Relaxed structures: P-4m2 AlGaAs2(112) [zincblende (110)] on R-3 CaSnO3(10-14)

1 cell of AlGaAs2(112) on 1 of CaSnO3(10-14), with [1-10] along [1-210]; the film is strained by +1.7% and −2.6% in the plane and +0.8% along its normal. The learned potential PET-MAD placed the film on the substrate, for up to three pairs of terminations. DFT then relaxed up to 6 Å on each side of the interface, with the rest of the substrate held and the rest of the film rigid, and the same atoms of each slab alone.

The interface (11 Al, 22 As, 14 Ca, 11 Ga, 42 O and 14 Sn atoms), relaxed in r2SCAN+rVV10:
114
Lattice="5.5036 0 0 0 8.1387 0 0 0 56" pbc="T T F"
O 3.832 0.21 6.977
O 5.064 5.6 7.601
O 0.91 1.284 7.687
Sn 5.427 7.565 7.946
Ca 5.488 3.33 8.057
Ca 2.918 5.326 8.361
Sn 2.73 0.902 8.498
O 3.362 2.914 8.698
O 1.753 7.175 8.829
O 4.33 8.088 9.595
O 1.128 4.163 9.827
O 2.09 1.298 10.502
O 3.705 5.09 10.553
Sn 2.743 3.206 10.768
Ca 2.737 7.132 11.035
Ca 0.01 0.783 11.301
Sn 0.004 4.688 11.478
O 4.544 2.817 11.687
O 0.659 6.604 11.792
O 1.628 3.708 12.438
O 3.876 7.909 12.819
O 0.962 0.671 13.54
O 4.838 5.008 13.479
Sn 0 6.93 13.77
Ca 0 2.704 13.966
Ca 2.752 4.496 14.269
Sn 2.752 0.269 14.465
O 1.79 6.528 14.695
O 3.418 2.191 14.756
O 4.379 7.429 15.416
O 1.124 3.492 15.797
O 2.086 0.591 16.456
O 3.713 4.393 16.518
Sn 2.752 2.513 16.747
Ca 2.752 6.425 16.944
Ca 0 0.079 17.247
Sn 0 3.991 17.443
O 4.542 2.111 17.673
O 0.666 5.913 17.734
O 1.628 3.012 18.393
O 3.876 7.213 18.775
O 4.838 4.312 19.434
O 0.962 8.114 19.495
Sn 0 6.234 19.725
Ca 0 2.008 19.921
Ca 2.752 3.8 20.224
Sn 2.752 7.713 20.421
O 3.418 1.496 20.712
O 1.79 5.833 20.65
O 4.379 6.734 21.371
O 1.124 2.796 21.752
O 3.695 3.704 22.448
O 2.104 8.049 22.415
Sn 2.759 1.834 22.71
Ca 2.753 5.748 22.973
Ca 0.015 7.552 23.119
Sn 5.502 3.312 23.345
O 0.557 5.274 23.536
O 4.574 1.417 23.584
O 1.689 2.38 24.384
O 3.862 6.658 24.824
O 4.803 3.61 25.267
O 1.001 7.463 25.386
Sn 5.464 5.569 25.521
Ca 0.013 1.298 25.728
O 1.754 5.095 26.225
Ca 2.839 3.229 26.308
Sn 2.678 6.936 26.538
O 3.748 0.58 27.054
O 4.203 5.497 27.21
As 0.683 2.831 28.45
Ga 4.802 0.758 28.689
Al 5.063 5.047 28.696
As 0.985 7.058 28.714
Al 2.043 2.88 30.52
As 3.508 4.912 30.608
As 3.493 0.89 30.711
Ga 2.201 6.981 30.778
As 0.793 2.902 32.645
Al 4.917 0.888 32.689
Ga 4.868 4.888 32.651
As 0.718 6.947 32.698
As 3.507 0.844 34.689
Ga 2.148 2.889 34.684
As 3.51 4.931 34.682
Al 2.131 6.956 34.687
Ga 4.9 0.862 36.702
As 0.758 2.904 36.7
Al 4.883 4.929 36.705
As 0.755 6.955 36.707
As 3.51 0.877 38.718
Al 2.131 2.901 38.723
As 3.507 4.928 38.725
Ga 2.148 6.973 38.72
Al 4.883 0.874 40.741
As 0.755 2.901 40.743
Ga 4.9 4.946 40.738
As 0.758 6.988 40.736
As 3.507 0.874 42.761
Ga 2.148 2.919 42.756
As 3.51 4.961 42.755
Al 2.131 6.986 42.759
Ga 4.913 0.884 44.754
As 0.791 2.92 44.798
Al 4.902 4.943 44.75
As 0.774 6.976 44.786
As 3.507 0.875 46.775
As 3.501 4.939 46.759
Al 2.126 2.902 46.888
Ga 2.127 6.982 46.865
Al 5.31 0.863 48.381
Ga 5.308 4.95 48.368
As 0.939 2.908 49.037
As 0.971 6.967 49.048

The strained slab of P-4m2 AlGaAs2(112) [zincblende (110)] alone (11 Al, 22 As and 11 Ga atoms), relaxed in r2SCAN+rVV10:
44
Lattice="5.5036 0 0 0 8.1387 0 0 0 34.56" pbc="T T F"
As 0.927 2.883 6.948
As 0.952 6.958 6.944
Ga 5.291 0.842 7.619
Al 5.296 4.927 7.623
Al 2.108 2.887 9.106
Ga 2.112 6.951 9.126
As 3.489 0.851 9.229
As 3.494 4.918 9.225
Al 4.889 0.849 11.246
As 0.778 2.876 11.198
Ga 4.902 4.912 11.245
As 0.766 6.955 11.203
As 3.498 0.829 13.244
Ga 2.139 2.874 13.24
As 3.501 4.917 13.238
Al 2.123 6.941 13.242
Ga 4.891 0.847 15.258
As 0.749 2.89 15.256
Al 4.875 4.914 15.261
As 0.747 6.941 15.262
As 3.501 0.863 17.274
Al 2.123 2.887 17.279
As 3.498 4.913 17.28
Ga 2.139 6.959 17.276
Al 4.875 0.86 19.297
As 0.747 2.886 19.298
Ga 4.891 4.931 19.294
As 0.749 6.974 19.292
As 3.498 0.859 21.316
Ga 2.139 2.904 21.312
As 3.501 4.947 21.31
Al 2.123 6.971 21.315
Ga 4.905 0.87 23.31
Al 4.893 4.928 23.306
As 0.765 6.962 23.341
As 0.782 2.906 23.354
As 3.499 0.86 25.33
As 3.492 4.925 25.315
Al 2.118 2.887 25.444
Ga 2.118 6.967 25.421
Al 5.301 0.848 26.936
Ga 5.299 4.936 26.923
As 0.931 2.893 27.593
As 0.962 6.952 27.604
